Relaxed surfaces of Ca4AuZn3 (P4/mmm)

Miller indices refer to the conventional cell with roughly a = 3.8 Å, c = 14.0 Å. A slab's termination, or an adsorbate's site, needn't be the most stable one. Unless it was free, the lattice is the bulk crystal's, which may come from another functional.

A (104) slab with H added as an adsorbate (Au6Ca24HZn18), relaxed in RPBE with the first 32 atoms held:
49
Lattice="7.4727 0 0 0 21.1409 0 0 0 20.3793" pbc="T T F"
Ca 0 11.891 6.199
Ca 3.736 11.891 6.199
Zn 1.868 14.647 6.192
Zn 5.605 14.647 6.192
Ca 0 6.583 6.293
Ca 3.736 6.583 6.293
Ca 0 1.235 6.444
Ca 3.736 1.235 6.444
Zn 1.868 9.261 6.394
Zn 5.605 9.261 6.394
Ca 0 17.391 6.395
Ca 3.736 17.391 6.395
Zn 1.868 3.923 6.457
Zn 5.605 3.923 6.457
Au 1.868 19.902 6.714
Au 5.605 19.902 6.714
Ca 0 14.553 8.743
Ca 3.736 14.553 8.743
Zn 1.868 11.85 8.788
Zn 5.605 11.85 8.788
Zn 1.868 6.608 8.94
Zn 5.605 6.608 8.94
Ca 0 9.243 8.903
Ca 3.736 9.243 8.903
Au 1.868 17.179 8.94
Au 5.605 17.179 8.94
Ca 0 3.974 8.976
Ca 3.736 3.974 8.976
Zn 1.868 1.366 9.092
Zn 5.605 1.366 9.092
Ca 0 19.804 9.137
Ca 3.736 19.804 9.137
Au 1.884 14.517 11.167
Au 5.59 14.527 11.169
Zn 1.872 9.357 11.434
Zn 5.601 9.37 11.445
Zn 5.612 3.979 11.495
Zn 1.861 4.053 11.465
Ca -0.001 12.048 11.466
Ca 3.737 12.034 11.461
Ca 0.009 17.039 11.479
Ca 3.728 17.054 11.478
Ca 3.739 6.682 11.597
Ca 7.468 6.683 11.6
Ca 3.676 1.324 11.749
Zn 5.603 19.757 11.664
Ca 0.058 1.321 11.754
Zn 1.86 19.85 11.791
H 1.864 0.304 12.767

A (104) slab with H added as an adsorbate (Au6Ca24HZn18), relaxed in RPBE with the first 32 atoms held:
49
Lattice="7.4727 0 0 0 21.1409 0 0 0 20.3793" pbc="T T F"
Ca 0 11.891 6.199
Ca 3.736 11.891 6.199
Zn 1.868 14.647 6.192
Zn 5.605 14.647 6.192
Ca 0 6.583 6.293
Ca 3.736 6.583 6.293
Ca 0 1.235 6.444
Ca 3.736 1.235 6.444
Zn 1.868 9.261 6.394
Zn 5.605 9.261 6.394
Ca 0 17.391 6.395
Ca 3.736 17.391 6.395
Zn 1.868 3.923 6.457
Zn 5.605 3.923 6.457
Au 1.868 19.902 6.714
Au 5.605 19.902 6.714
Ca 0 14.553 8.743
Ca 3.736 14.553 8.743
Zn 1.868 11.85 8.788
Zn 5.605 11.85 8.788
Zn 1.868 6.608 8.94
Zn 5.605 6.608 8.94
Ca 0 9.243 8.903
Ca 3.736 9.243 8.903
Au 1.868 17.179 8.94
Au 5.605 17.179 8.94
Ca 0 3.974 8.976
Ca 3.736 3.974 8.976
Zn 1.868 1.366 9.092
Zn 5.605 1.366 9.092
Ca 0 19.804 9.137
Ca 3.736 19.804 9.137
Au 1.868 14.43 11.161
Au 5.604 14.428 11.169
Zn 1.868 9.259 11.44
Zn 5.605 9.251 11.444
Zn 5.604 3.914 11.469
Ca -0.001 11.967 11.459
Ca 3.737 11.966 11.459
Ca 3.74 16.944 11.481
Ca 7.469 16.944 11.481
Zn 1.869 3.83 11.577
Ca 0.005 6.578 11.599
Ca 3.732 6.579 11.599
Ca 0.055 1.309 11.737
Ca 3.681 1.308 11.737
Zn 1.868 19.624 11.654
Zn 5.605 19.685 11.681
H 1.868 2.358 12.708

A (104) slab with H added as an adsorbate (Au6Ca24HZn18), relaxed in RPBE with the first 32 atoms held:
49
Lattice="7.4727 0 0 0 21.1409 0 0 0 20.3793" pbc="T T F"
Ca 0 11.891 6.199
Ca 3.736 11.891 6.199
Zn 1.868 14.647 6.192
Zn 5.605 14.647 6.192
Ca 0 6.583 6.293
Ca 3.736 6.583 6.293
Ca 0 1.235 6.444
Ca 3.736 1.235 6.444
Zn 1.868 9.261 6.394
Zn 5.605 9.261 6.394
Ca 0 17.391 6.395
Ca 3.736 17.391 6.395
Zn 1.868 3.923 6.457
Zn 5.605 3.923 6.457
Au 1.868 19.902 6.714
Au 5.605 19.902 6.714
Ca 0 14.553 8.743
Ca 3.736 14.553 8.743
Zn 1.868 11.85 8.788
Zn 5.605 11.85 8.788
Zn 1.868 6.608 8.94
Zn 5.605 6.608 8.94
Ca 0 9.243 8.903
Ca 3.736 9.243 8.903
Au 1.868 17.179 8.94
Au 5.605 17.179 8.94
Ca 0 3.974 8.976
Ca 3.736 3.974 8.976
Zn 1.868 1.366 9.092
Zn 5.605 1.366 9.092
Ca 0 19.804 9.137
Ca 3.736 19.804 9.137
Au 1.9 14.451 11.168
Au 5.572 14.451 11.168
H 0 3.97 11.405
Zn 1.799 9.272 11.442
Zn 5.673 9.272 11.442
Zn 1.971 3.949 11.471
Zn 5.502 3.949 11.471
Ca 3.736 11.948 11.456
Ca 0 12.013 11.453
Ca 0 16.945 11.477
Ca 3.736 16.999 11.483
Ca 0 6.526 11.586
Ca 3.736 6.659 11.607
Ca 3.736 1.284 11.716
Ca 0 1.42 11.686
Zn 1.805 19.721 11.685
Zn 5.668 19.721 11.685

A (104) slab with NH2 added as an adsorbate (Au6Ca24H2NZn18), relaxed in RPBE with the first 32 atoms held:
51
Lattice="7.4727 0 0 0 21.1409 0 0 0 20.3793" pbc="T T F"
Ca 0 11.891 6.199
Ca 3.736 11.891 6.199
Zn 1.868 14.647 6.192
Zn 5.605 14.647 6.192
Ca 0 6.583 6.293
Ca 3.736 6.583 6.293
Ca 0 1.235 6.444
Ca 3.736 1.235 6.444
Zn 1.868 9.261 6.394
Zn 5.605 9.261 6.394
Ca 0 17.391 6.395
Ca 3.736 17.391 6.395
Zn 1.868 3.923 6.457
Zn 5.605 3.923 6.457
Au 1.868 19.902 6.714
Au 5.605 19.902 6.714
Ca 0 14.553 8.743
Ca 3.736 14.553 8.743
Zn 1.868 11.85 8.788
Zn 5.605 11.85 8.788
Zn 1.868 6.608 8.94
Zn 5.605 6.608 8.94
Ca 0 9.243 8.903
Ca 3.736 9.243 8.903
Au 1.868 17.179 8.94
Au 5.605 17.179 8.94
Ca 0 3.974 8.976
Ca 3.736 3.974 8.976
Zn 1.868 1.366 9.092
Zn 5.605 1.366 9.092
Ca 0 19.804 9.137
Ca 3.736 19.804 9.137
Au 1.868 14.49 11.167
Au 5.605 14.484 11.166
Zn 5.605 9.49 11.311
Zn 5.605 3.772 11.369
Zn 1.868 9.315 11.435
Zn 1.868 3.936 11.486
Ca 0.012 12.044 11.473
Ca 3.725 12.044 11.473
Ca -0.001 16.977 11.487
Ca 3.737 16.977 11.487
Ca 0.012 1.262 11.716
Ca 3.724 1.262 11.716
Zn 1.868 19.672 11.686
Zn 5.605 19.676 11.685
Ca 3.846 6.632 11.773
Ca 7.363 6.632 11.773
N 5.605 6.655 13.362
H 5.605 5.847 13.997
H 5.605 7.47 13.987
